Relaxed structures from a DFT study of an interstitial N2 molecule in amorphous InGaZnO4

They can include metastable forms and reference structures, such as a clean host or a free molecule. Learned potentials proposed many of the starting structures, and made any amorphous part.

A periodic cell (Ga24In24N2O96Zn24), relaxed in r2SCAN:
170
Lattice="12.8387 0 0 0 12.8387 0 0 0 12.8387" pbc="T T T"
O 2.452 6.097 0.167
O 12.647 9.392 0.161
In 12.698 12.602 0.172
O 6.629 3.789 0.512
O 9.824 6.528 0.459
Zn 3.086 10.573 0.505
In 6.501 12.204 0.46
Zn 11.385 2.791 0.613
O 9.947 9.68 0.569
O 7.118 10.007 0.574
In 0.824 7.688 0.718
In 8.506 8.187 0.696
Zn 9.419 11.55 0.834
In 1.637 2.376 0.866
Ga 5.197 2.739 0.989
O 2.762 8.572 1.018
O 4.977 6.198 1.13
O 5.394 0.968 1.336
O 1.532 11.656 1.329
Zn 8.406 3.604 1.487
O 4.773 11.156 1.472
O 12.615 1.539 1.594
Ga 3.423 5.244 1.635
O 11.227 11.93 1.553
Zn 11.617 9.996 1.74
O 8.019 12.356 1.913
Zn 10.89 5.974 1.989
O 1.931 4.047 2.117
O 10.493 4.01 2.08
O 12.74 6.684 2.313
O 2.607 1.219 2.443
Zn 4.227 12.746 2.433
O 4.56 3.685 2.512
In 6.221 9.88 2.499
O 7.632 8.194 2.617
Zn 6.091 6.732 2.724
O 7.603 5.241 2.831
O 7.566 2.385 2.885
Ga 3.094 8.156 2.864
Zn 11.68 0.404 2.968
Ga 1.678 12.456 2.968
O 2.827 6.324 3.088
Ga 8.298 0.752 3.239
O 4.871 8.421 3.207
O 1.678 9.085 3.522
O 11.315 9.355 3.543
O 10.132 1.388 3.636
In 0.798 5.235 3.604
O 10.102 6.705 3.591
In 2.973 2.824 3.698
Ga 10.649 3.193 3.72
In 6.3 3.83 3.723
Zn 9.334 8.45 3.708
Zn 12.802 8.148 3.837
O 3.184 11.931 4.011
O 0.308 12.715 4.094
Ga 8.771 5.673 4.204
O 12.357 3.628 4.28
O 5.371 5.726 4.373
O 6.097 10.581 4.43
O 9.355 3.986 4.806
O 8.228 12.653 4.808
O 2.322 4.378 4.876
Zn 2.251 10.256 4.924
O 4.357 1.965 4.968
Ga 3.576 5.777 4.985
O 0.099 6.661 5.033
Zn 5.085 8.989 5.172
O 9.009 9.488 5.242
Zn 4.181 0.043 5.447
O 3.398 7.512 5.489
In 10.972 10.068 5.561
Zn 9.788 0.673 5.715
Ga 7.111 11.452 5.678
O 6.684 3.776 5.789
O 8.195 6.354 5.816
O 10.974 12.078 5.867
O 0.624 10.36 6.011
O 3.708 10.035 6.248
In 0.128 12.403 6.226
In 12.593 3.22 6.314
Ga 8.427 3.337 6.276
In 6.171 6.082 6.431
O 5.88 12.76 6.409
O 10.755 2.352 6.494
O 6.131 8.164 6.563
O 0.746 1.483 6.696
In 4.803 3.049 6.68
O 4.221 5.066 6.744
Zn 8.044 8.698 6.7
Ga 12.768 6.519 6.804
O 8.44 1.581 6.974
O 2.83 12.685 6.977
O 0.714 4.804 7.176
O 11.479 8.936 7.227
O 7.429 10.565 7.288
Zn 9.343 6.07 7.393
In 3.107 8.17 7.38
Ga 6.867 0.858 7.656
O 11.25 5.953 7.733
O 1.009 7.728 7.701
Ga 3.321 11.106 7.706
Ga 2.086 1.247 7.917
O 3.12 2.724 7.899
O 8.731 4.241 7.864
Ga 0.282 9.719 7.876
O 6.05 2.432 8.201
O 12.615 11.527 8.245
O 8.866 7.736 8.299
Zn 6.016 9.719 8.308
In 2.404 4.608 8.356
In 10.056 2.278 8.454
O 2.162 9.888 8.507
O 6.27 5.954 8.623
O 3.014 6.482 8.861
O 4.608 8.496 8.921
Zn 10.539 8.72 8.918
O 4.577 11.144 9.019
O 11.98 3.155 9.108
Ga 11.8 4.996 9.214
O 7.14 12.831 9.221
In 7.016 3.97 9.321
Ga 4.775 6.703 9.417
O 10.349 0.454 9.451
O 1.375 0.758 9.53
Ga 1.096 7.545 9.638
Ga 11.437 11.825 9.583
O 0.585 5.751 9.742
O 12.666 8.941 9.735
O 10.095 10.499 9.781
Zn 5.362 12.603 10.021
O 8.781 2.699 10.07
O 7.155 9.4 10.095
In 8.18 11.29 10.079
In 8.048 7.388 10.192
Zn 3.55 9.771 10.226
O 2.218 3.636 10.369
O 3.996 1.023 10.622
O 5.293 3.977 10.614
O 10.66 5.22 10.631
In 0.245 2.186 10.677
Ga 2.452 0.044 10.908
Ga 3.87 2.893 10.943
O 7.774 5.337 10.858
O 10.058 8.035 10.875
N 6.557 1.742 11.087
O 2.087 8.196 11.087
O 4.618 6.559 11.215
Zn 0.772 9.956 11.254
O 12.171 11.399 11.282
In 9.601 1.197 11.37
Zn 9.235 4.158 11.385
O 2.456 11.113 11.381
O 6.137 11.472 11.42
In 1.233 5.105 11.663
Zn 10.896 9.757 11.661
Ga 10.867 6.648 11.78
Ga 6.248 9.508 11.796
O 11.594 1.292 11.87
O 8.766 12.247 11.938
O 4.448 9.252 11.954
N 6.978 1.537 12.081
O 7.066 7.639 12.107
O 1.467 0.96 12.151
In 6.078 5.47 12.225
O 12.616 6.542 12.211
Ga 3.545 7.618 12.299
O 0.23 3.49 12.422
O 9.478 2.856 12.789
O 3.635 3.051 12.818

A periodic cell (Ga24In24N2O96Zn24), relaxed in HSE06:
170
Lattice="12.8387 0 0 0 12.8387 0 0 0 12.8387" pbc="T T T"
O 2.463 6.097 0.142
O 12.651 9.378 0.172
In 12.697 12.615 0.177
O 6.622 3.78 0.503
O 9.849 6.572 0.466
Zn 3.058 10.576 0.518
In 6.464 12.192 0.501
Zn 11.391 2.804 0.61
O 9.934 9.703 0.573
O 7.097 10.015 0.599
In 0.823 7.679 0.722
In 8.514 8.205 0.704
Zn 9.418 11.579 0.826
In 1.635 2.381 0.868
Ga 5.194 2.734 0.99
O 2.753 8.56 1.006
O 4.987 6.168 1.114
O 5.377 0.964 1.34
O 1.519 11.677 1.347
Zn 8.401 3.584 1.475
O 4.754 11.15 1.488
O 11.232 11.936 1.546
O 12.619 1.546 1.59
Ga 3.422 5.248 1.62
Zn 11.608 10.005 1.744
O 8.016 12.386 1.894
Zn 10.883 5.971 1.999
O 10.496 4.002 2.087
O 1.943 4.051 2.105
O 12.751 6.673 2.311
Zn 4.204 12.745 2.439
O 2.593 1.236 2.452
O 4.573 3.673 2.516
In 6.203 9.857 2.502
O 7.635 8.19 2.605
Zn 6.093 6.714 2.713
O 7.61 5.231 2.844
O 7.561 2.382 2.881
Ga 3.093 8.148 2.852
Zn 11.676 0.41 2.96
Ga 1.661 12.484 2.981
O 2.831 6.322 3.071
Ga 8.295 0.755 3.238
O 4.867 8.408 3.197
O 1.692 9.075 3.527
O 10.128 1.387 3.638
In 0.802 5.228 3.595
O 10.098 6.682 3.605
O 11.329 9.346 3.553
In 2.99 2.835 3.689
Ga 10.648 3.189 3.724
In 6.306 3.83 3.713
Zn 9.331 8.425 3.713
Zn 12.817 8.136 3.846
O 3.163 11.954 4.019
O 0.292 12.732 4.104
Ga 8.776 5.646 4.218
O 12.356 3.628 4.278
O 5.371 5.714 4.361
O 6.094 10.569 4.414
O 9.357 3.962 4.819
O 2.32 4.382 4.847
O 8.217 12.648 4.798
Zn 2.25 10.265 4.924
O 4.326 1.971 4.985
Ga 3.58 5.772 4.976
O 0.107 6.636 5.034
Zn 5.082 8.977 5.175
O 9.024 9.447 5.251
Zn 4.158 0.062 5.473
O 3.395 7.497 5.494
In 10.956 10.063 5.555
Zn 9.782 0.665 5.712
Ga 7.081 11.462 5.663
O 6.674 3.752 5.767
O 8.191 6.309 5.827
O 10.963 12.061 5.866
O 0.639 10.39 6.025
In 0.099 12.406 6.232
In 12.614 3.19 6.29
Ga 8.404 3.337 6.282
O 3.705 10.023 6.253
In 6.164 6.064 6.414
O 5.887 12.782 6.399
O 10.789 2.328 6.512
O 6.133 8.126 6.536
O 0.761 1.463 6.699
In 4.801 3.045 6.682
O 4.221 5.045 6.712
Zn 8.021 8.695 6.701
Ga 12.791 6.478 6.803
O 8.45 1.583 6.973
O 2.863 12.684 7.022
O 0.715 4.762 7.183
O 11.479 8.983 7.232
O 7.391 10.551 7.251
Zn 9.345 6.069 7.407
In 3.1 8.155 7.375
Ga 6.877 0.86 7.656
O 11.263 5.948 7.73
O 1.004 7.712 7.696
Ga 3.317 11.084 7.712
Ga 2.092 1.242 7.929
O 3.123 2.721 7.902
O 8.73 4.232 7.863
Ga 0.278 9.741 7.875
O 6.068 2.441 8.183
O 8.858 7.732 8.321
Zn 6.011 9.737 8.332
O 12.615 11.545 8.258
In 10.066 2.291 8.449
In 2.405 4.594 8.356
O 2.156 9.869 8.498
O 6.235 5.903 8.585
O 3.026 6.457 8.836
O 4.608 8.48 8.894
Zn 10.525 8.755 8.908
O 4.561 11.125 9.036
O 11.963 3.169 9.155
Ga 11.801 5.006 9.222
O 7.124 12.802 9.206
In 7.009 3.981 9.311
Ga 4.779 6.693 9.395
O 10.379 0.487 9.457
O 1.384 0.781 9.549
Ga 1.084 7.556 9.625
Ga 11.432 11.837 9.591
O 0.584 5.763 9.747
O 12.671 8.955 9.73
O 10.08 10.527 9.78
Zn 5.355 12.578 10.034
O 8.786 2.708 10.059
O 7.163 9.425 10.11
In 8.177 11.314 10.123
In 8.08 7.422 10.224
Zn 3.536 9.751 10.226
O 2.233 3.65 10.37
O 3.998 1.019 10.637
O 5.303 3.962 10.623
O 10.654 5.262 10.628
In 0.242 2.189 10.686
O 7.756 5.365 10.843
Ga 2.449 0.052 10.924
Ga 3.871 2.89 10.95
O 10.074 8.058 10.884
N 6.589 1.745 11.085
O 2.103 8.198 11.055
O 4.646 6.573 11.198
Zn 0.762 9.961 11.257
O 12.163 11.407 11.292
In 9.625 1.227 11.36
Zn 9.232 4.179 11.352
O 2.448 11.12 11.39
O 6.163 11.486 11.451
In 1.239 5.107 11.653
Zn 10.888 9.782 11.669
Ga 10.883 6.673 11.787
Ga 6.252 9.511 11.809
O 11.605 1.301 11.879
O 4.455 9.246 11.946
O 8.814 12.279 11.92
N 6.982 1.52 12.077
O 7.095 7.67 12.111
O 1.465 0.964 12.164
In 6.065 5.444 12.205
O 12.631 6.543 12.209
Ga 3.543 7.618 12.271
O 0.25 3.495 12.415
O 9.489 2.883 12.766
O 3.636 3.045 12.821
